Relaxed structures from a DFT study of an O vacancy near the interface of Al2O3 on Si(001)

They can include metastable forms and reference structures, such as a clean host or a free molecule. Learned potentials proposed many of the starting structures, and made any amorphous part.

A periodic cell (Al108H8O185Si208, charge +2), relaxed in HSE06:
509
Lattice="10.8885 10.8885 0 -10.8885 10.8885 0 0.0498 0.3116 31.9149" pbc="T T T"
O 1.441 4.235 0.08
O -6.84 7.103 0.119
O 4.035 7.09 0.125
Si 0.237 5.295 0.544
Si 5.107 5.922 0.543
Si -4.873 10.433 0.511
Si 6.024 10.42 0.505
Si -2.499 13.454 0.539
Si 0.241 16.237 0.501
Si -2.515 2.586 0.556
Si -5.764 5.942 0.558
Si 2.591 14.13 0.633
Si -0.194 0.456 0.704
Si 2.555 3.184 0.723
Si -7.825 8.26 0.734
Si 3.039 8.254 0.71
Si -3.143 8.779 0.66
Si 7.749 8.768 0.666
Si -0.184 11.33 0.66
Si 1.385 6.965 1.809
Si 6.808 6.977 1.844
Si -4.004 12.234 1.846
Si 6.876 12.226 1.842
Si 1.405 17.858 1.819
Si -1.328 4.174 1.887
Si -4.074 6.993 1.861
Si -1.381 9.71 1.893
Si 9.492 9.714 1.907
Si 1.428 12.489 1.912
Si -1.273 15.032 1.856
Si 1.426 1.555 1.989
Si 4.107 4.344 1.989
Si -6.565 9.684 2.018
Si 4.316 9.674 1.991
Si 4.091 15.265 1.989
Si 5.508 13.729 3.143
Si -2.655 16.481 3.142
Si -2.682 5.601 3.177
Si 0.042 8.32 3.178
Si -8.041 11.048 3.249
Si 2.852 11.074 3.2
Si -5.364 13.732 3.155
Si 0.035 19.21 3.183
Si 0 2.866 3.338
Si 2.709 5.666 3.315
Si 0.029 13.749 3.333
Si 2.7 16.553 3.338
Si -5.34 8.276 3.392
Si 5.543 8.27 3.377
Si -2.672 11.032 3.354
Si 8.203 11.038 3.368
Si -4.04 4.226 4.54
Si 1.426 9.698 4.53
Si -4.01 15.106 4.53
Si 1.382 4.257 4.646
Si -1.325 6.968 4.566
Si -9.461 9.675 4.559
Si -6.723 12.434 4.604
Si 4.155 12.435 4.594
Si -1.325 17.846 4.562
Si -1.325 1.512 4.697
Si -6.779 6.969 4.688
Si 4.107 6.963 4.675
Si 6.878 9.646 4.71
Si -3.997 9.652 4.715
Si -1.313 12.393 4.686
Si 1.384 15.14 4.665
Si 5.506 5.562 5.937
Si 0.076 0.13 5.966
Si -2.703 2.903 5.985
Si 2.775 2.884 5.965
Si -5.393 5.565 5.958
Si 0.024 5.625 5.976
Si -8.137 8.345 5.998
Si -2.635 8.29 6.02
Si 2.75 8.354 5.972
Si 0.082 11.017 5.965
Si -5.392 11.056 5.995
Si 5.486 11.054 5.989
Si -2.687 13.786 5.981
Si 2.777 13.765 5.977
Si 0.02 16.509 5.986
Si -2.64 19.175 6.011
Si 1.42 1.506 7.326
Si 4.143 4.232 7.315
Si -1.329 4.258 7.338
Si -4.034 6.929 7.338
Si 6.849 6.924 7.327
Si 1.399 6.98 7.336
Si -1.273 9.672 7.344
Si 4.112 9.693 7.34
Si 9.611 9.671 7.336
Si 1.418 12.388 7.335
Si -1.327 15.137 7.346
Si 4.138 15.119 7.331
Si 1.401 17.858 7.348
Si -6.766 9.694 7.35
Si -4.031 12.415 7.356
Si 6.846 12.416 7.352
Si 0.039 2.871 8.677
Si -2.673 5.599 8.721
Si 2.785 5.6 8.671
Si -5.395 8.313 8.691
Si 0.058 8.329 8.72
Si 5.484 8.308 8.675
Si -8.127 11.042 8.71
Si -2.646 11.038 8.693
Si 2.757 11.03 8.715
Si 8.238 11.04 8.682
Si 0.037 13.749 8.689
Si -5.411 13.775 8.697
Si 5.48 13.775 8.707
Si -2.684 16.481 8.711
Si 2.782 16.481 8.687
Si 0.056 19.22 8.712
Si 1.416 4.232 10.021
Si -4.011 9.671 10.046
Si 6.866 9.67 10.021
Si -6.761 12.403 10.043
Si 4.122 12.399 10.038
Si 1.409 15.114 10.029
Si -1.327 17.874 10.04
Si -1.312 1.516 10.073
Si -4.031 4.233 10.066
Si -6.742 6.942 10.065
Si 4.134 6.949 10.06
Si -1.317 6.986 10.064
Si -9.487 9.685 10.082
Si 1.398 9.678 10.098
Si -1.312 12.394 10.091
Si -4.047 15.122 10.061
Si -2.7 2.864 11.437
Si 2.752 2.851 11.396
Si -5.341 5.613 11.442
Si 0.065 5.613 11.366
Si -8.12 8.303 11.407
Si 2.765 8.297 11.426
Si 8.201 8.321 11.424
Si -5.364 11.065 11.373
Si 5.525 11.061 11.357
Si -2.724 13.744 11.428
Si 2.744 13.729 11.394
Si -5.364 16.502 11.435
Si 0.037 16.499 11.35
Si 0.037 0.153 11.459
Si -2.671 8.327 11.457
Si 0.034 11.025 11.484
Si -1.325 4.29 12.7
Si -6.699 9.675 12.679
Si 4.176 9.702 12.673
Si -6.727 15.073 12.706
Si 4.176 15.057 12.681
Si -1.367 15.183 12.68
Si 1.377 17.827 12.744
Si 1.394 6.929 12.79
Si 9.513 9.699 12.81
Si -9.475 12.397 12.817
Si -4.063 12.379 12.841
Si 1.402 12.402 12.827
Si 6.833 12.372 12.818
Si -4.01 17.867 12.84
Si -3.98 6.961 12.867
Si -1.354 9.683 12.869
Si 2.836 5.525 14.036
Si -0.089 13.826 14.036
Si 2.816 16.409 13.959
Si -0.028 2.94 14.06
Si -5.374 8.406 14.128
Si 5.505 8.432 14.106
Si -8.027 10.968 14.077
Si 2.867 10.996 14.092
Si -0.025 19.175 14.11
Si -2.57 5.581 14.223
Si 0.01 8.269 14.179
Si 5.46 13.744 14.164
Si -5.446 13.757 14.184
Si -2.649 16.452 14.192
Si -2.741 11.043 14.276
Si 8.157 11.037 14.253
Si 4.15 6.989 15.301
Si 1.429 15.085 15.286
Si 4.139 17.8 15.265
Si 1.458 4.177 15.381
Si 1.461 9.65 15.388
Si 1.417 20.519 15.358
Si -1.368 1.631 15.5
Si -3.999 4.174 15.488
Si -1.424 12.565 15.533
Si -4.071 15.108 15.549
Si -6.785 12.344 15.572
Si 4.098 12.395 15.588
Si -1.352 17.877 15.599
Si -1.253 6.937 15.709
Si -4.103 9.676 15.713
Si 6.753 9.716 15.692
Si 0.455 11.496 16.346
Si -10.412 11.467 16.414
Si 2.107 13.206 16.533
Si -5.151 5.851 16.6
Si -8.725 13.155 16.585
Si 0.387 16.66 16.62
Si 2.662 18.985 16.603
Si 5.686 5.923 16.688
Si 2.684 8.136 16.694
Si 0.551 5.781 16.798
Si -2.9 8.095 17.033
Si 7.929 8.126 16.994
Si 8.012 13.611 17.013
Si -5.274 11.295 17.087
Si 5.637 11.373 17.101
Si -2.974 13.643 17.074
O -4.003 6.875 17.199
O 1.594 6.997 17.221
O 1.54 17.822 17.305
O -4.069 17.839 17.378
O -3.951 12.291 17.519
O 6.976 12.346 17.547
O -7.281 8.759 17.72
H 5.008 16.16 17.746
H 4.892 5.356 17.794
H -10.723 11.169 17.848
H 0.139 11.242 17.788
O 3.599 8.718 17.879
O 0.183 15.948 18.09
O 0.496 4.995 18.24
O 1.972 13.306 18.173
O 8.517 8.835 18.327
O -8.709 13.21 18.259
O -2.46 3.319 18.439
O -2.42 8.725 18.439
O -2.702 14.269 18.513
O -5.648 11.168 18.732
O 5.277 11.274 18.762
Al 1.367 17.155 19.067
Al 1.458 11.737 19.19
Al 0.805 14.541 19.229
Al 1.133 3.577 19.306
Al -6.831 8.28 19.301
O -9.326 9.953 19.292
O 1.382 10.011 19.256
Al -9.225 11.691 19.302
Al -3.887 11.775 19.424
O -5.158 7.716 19.49
Al 6.889 11.939 19.523
O 2.213 15.596 19.452
O 2.59 4.657 19.624
Al 3.682 8.387 19.571
O -2.142 11.454 19.571
O 0.354 1.954 19.74
Al 1.21 6.032 19.744
O 0.21 12.931 19.691
O 5.397 7.763 19.844
O 8.572 11.388 19.79
O 2.903 17.918 19.771
O -2.972 5.596 19.857
Al 8.763 9.578 19.871
O -5.255 15.716 19.884
O 5.112 15.819 19.872
O -2.818 16.581 19.895
Al -2.281 9.633 19.959
O 0.141 18.109 19.988
Al -3.06 3.787 20.073
Al -4.623 6.159 20.054
O -0.194 7.162 20.079
O 2.24 7.493 20.058
Al -4.444 17.247 20.133
Al -3.411 14.697 20.179
O -4.394 13.151 20.339
O 6.522 13.447 20.285
Al 3.543 16.272 20.272
Al 0.816 8.766 20.361
Al -6.382 11.029 20.444
O 2.75 11.985 20.359
Al 0.83 19.769 20.429
O -3.993 10.212 20.474
Al 4.416 11.334 20.487
O -7.93 11.885 20.495
O -0.079 15.536 20.505
Al 4.055 4.483 20.559
O 0.353 4.639 20.599
Al -1.218 16.893 20.557
Al -1.058 1.51 20.691
Al -1.769 6.661 20.702
O -6.541 9.32 20.682
Al -1.148 12.436 20.663
O -0.765 9.57 20.834
O 4.158 9.614 20.784
O -0.685 20.556 20.808
O 7.768 8.63 20.997
O 6.281 10.888 21.006
O -1.817 3.056 21.13
O -2.82 8.098 21.144
Al -4.783 8.653 21.053
Al 5.917 9.018 21.077
O -1.944 13.918 21.187
O -6.684 13.952 21.587
O -4.829 6.726 21.762
O 6.307 6.583 21.897
O 4.466 12.619 21.857
O 3.558 5.519 22.003
O -5.766 11.619 22.012
Al 2.649 12.688 21.982
O -3.898 4.181 22.07
O 1.348 9.183 22.13
O -0.37 11.751 22.075
Al -7.911 12.743 22.064
Al -5.034 13.373 22.125
Al 5.948 13.594 22.125
O 1.691 14.164 22.097
O -3.957 14.922 22.102
O 3.471 16.363 22.051
O 1.39 20.044 22.113
O -0.319 0.905 22.165
Al -0.343 4.572 22.183
O -1.744 5.713 22.218
Al -0.295 15.191 22.243
O -1.663 16.505 22.274
O 1.672 3.109 22.36
Al -0.288 9.974 22.54
Al -0.269 20.877 22.614
Al -6.208 6.509 22.797
Al 4.796 6.483 22.791
Al 8.163 8.432 22.811
O -4.713 9.113 22.816
O 7.357 12.63 22.829
Al -2.475 3.178 22.933
Al 2.304 4.661 22.942
O 6.237 9.152 22.854
Al -4.268 10.899 22.939
Al 6.868 10.935 22.869
O 0.848 5.657 23.049
Al -2.672 8.425 22.956
O -3.557 12.526 22.951
Al -2.55 13.966 22.955
Al 2.253 15.531 23.006
O -0.917 19.111 23.042
Al -3.574 16.442 23.124
O 0.784 16.446 23.06
Al -3.642 5.589 23.197
O 4.038 7.964 23.238
O -0.888 8.278 23.229
O -6.954 7.953 23.311
O -2.576 10.19 23.263
O 8.471 10.215 23.286
O -8.706 11.767 23.294
O 1.956 11.802 23.307
Al 0.576 1.951 23.402
O -0.725 3.256 23.356
Al 2.473 8.752 23.377
O -0.759 13.942 23.454
Al 2.381 19.624 23.473
Al 0.256 12.457 23.683
Al -0.037 17.814 23.916
Al 0.083 7.003 23.984
O -3.229 7.139 24.016
O -5.631 13.599 23.997
O 5.396 13.84 23.953
O 5.521 16.52 24.02
O -3.161 18.042 23.972
O -5.332 16.453 24.057
O -2.856 4.348 24.316
Al -5.956 9.169 24.338
Al 5.002 9.26 24.261
O -0.252 10.775 24.296
O 5.739 10.977 24.301
O -2.855 15.199 24.319
O -0.011 21.466 24.336
O 3.022 4.155 24.446
O -5.194 10.808 24.546
O 3.016 14.996 24.455
O 1.523 7.866 24.592
O 3.265 9.851 24.562
O 1.393 18.698 24.593
Al -6.107 15.095 24.745
O -7.747 9.737 24.752
Al 4.75 15.209 24.818
Al 9.229 10.434 24.921
Al -1.867 10.475 24.867
Al 5.135 12.445 24.976
Al -8.858 11.282 25.065
Al 2.228 11.324 25.062
Al -5.871 12.288 25.123
O 1.013 2.079 25.212
O -0.59 6.127 25.353
O 1.023 12.846 25.387
O -0.633 17.002 25.355
O 3.492 12.496 25.469
Al -1.994 5.076 25.633
Al 7.389 7.694 25.641
O 5.717 8.381 25.643
Al -2.023 15.96 25.635
Al -3.548 7.674 25.726
O -5.254 8.243 25.7
O -2.412 9.047 25.712
O -7.515 12.425 25.679
Al 2.323 3.131 25.835
O 8.557 9.039 25.756
Al 2.298 14.009 25.889
Al 1.989 8.392 26.25
O -2.389 11.51 26.193
O 8.576 11.526 26.155
Al 1.928 19.284 26.242
O 1.518 10.185 26.415
O -3.188 17.002 26.449
O -3.167 6.081 26.477
O -9.472 10.193 26.508
O 5.873 12.931 26.526
O -6.382 15.218 26.513
O 1.793 15.763 26.519
O 1.867 4.881 26.584
O -5.058 12.882 26.593
O 4.508 15.334 26.567
O -1.001 4.213 26.827
O 3.478 7.43 26.761
Al 0.299 5.707 26.932
O -1.033 15.16 26.9
O 3.378 18.259 26.869
Al 0.286 16.587 26.955
Al 3.415 5.691 27.082
Al 7.353 12.263 27.15
O 0.783 7.484 27.187
Al -3.569 12.254 27.212
Al 3.248 16.504 27.213
O 0.715 18.382 27.203
Al 5.193 8.135 27.431
Al -2.677 9.746 27.39
Al 8.202 9.729 27.413
Al -5.805 8.055 27.467
O 2.885 13.659 27.586
O -3.632 8.267 27.686
O 7.194 8.285 27.692
Al 0.451 10.869 27.704
Al -6.182 13.743 27.714
O -8.15 13.752 27.733
Al 4.733 13.758 27.694
Al -10.487 10.829 27.816
O -0.932 9.729 27.892
Al -1.215 2.966 28.012
Al -1.214 13.866 28.03
O -0.985 20.609 28.012
Al -3.282 6.583 28.213
O -3.846 10.875 28.246
O 7.037 10.894 28.187
O -2.93 13.53 28.199
O 7.962 13.528 28.169
Al -3.323 17.476 28.181
O -5.24 6.55 28.346
O 5.625 6.533 28.264
O -0.292 12.39 28.339
O -0.265 1.511 28.353
O -6.219 9.406 28.413
O 4.673 9.435 28.398
Al -0.257 8.141 28.473
Al -0.285 19.006 28.526
O -1.46 6.901 28.574
O -1.546 17.826 28.611
O 0.512 5.216 28.691
Al 1.905 4.181 28.845
O -6.465 12.229 28.809
O 4.47 12.259 28.844
O 0.516 16.249 28.81
O 3.312 5.266 28.855
O 1.818 11.01 28.908
Al 2.727 12.515 28.896
O -9.092 10.937 28.981
Al -8.191 12.421 28.97
O -5.309 14.655 28.986
O 5.618 14.669 28.973
O 3.26 16.126 29.031
Al -5.448 10.732 29.149
Al 5.448 10.763 29.139
O -2.914 5.211 29.309
O -2.961 16.091 29.284
Al 4.988 5.397 29.437
Al -3.633 14.51 29.545
Al 7.298 14.512 29.538
Al 5.006 16.266 29.47
Al -1.07 5.408 29.636
Al -1.15 16.331 29.629
O -0.986 3.505 29.694
O -0.936 14.418 29.7
Al 1.755 15.421 29.723
O 0.608 8.639 29.818
O 1.648 2.7 29.893
O 1.657 13.611 29.888
O 0.574 19.474 29.894
Al -0.017 12.924 30.139
Al -0.029 2.078 30.197
Al 1.458 9.976 30.335
Al -9.488 9.941 30.414
O 5.755 10.884 30.849
O -5.18 10.906 30.862
O 0.425 11.32 31.025
O -5.361 16.45 31.044
O -10.493 11.322 31.061
O 5.534 16.422 31.085
O -0.581 6.012 31.18
H -2.675 8.703 31.195
H 8.234 8.707 31.203
O 7.544 14.037 31.162
O -3.339 14.055 31.161
O -0.651 16.925 31.189
O -8.272 9.615 31.536
O 2.634 9.613 31.493
H 3.479 13.834 31.485
H -7.487 13.748 31.555
O 1.599 15.569 31.642
O -1.089 2.001 31.906
O -1.105 12.851 31.858
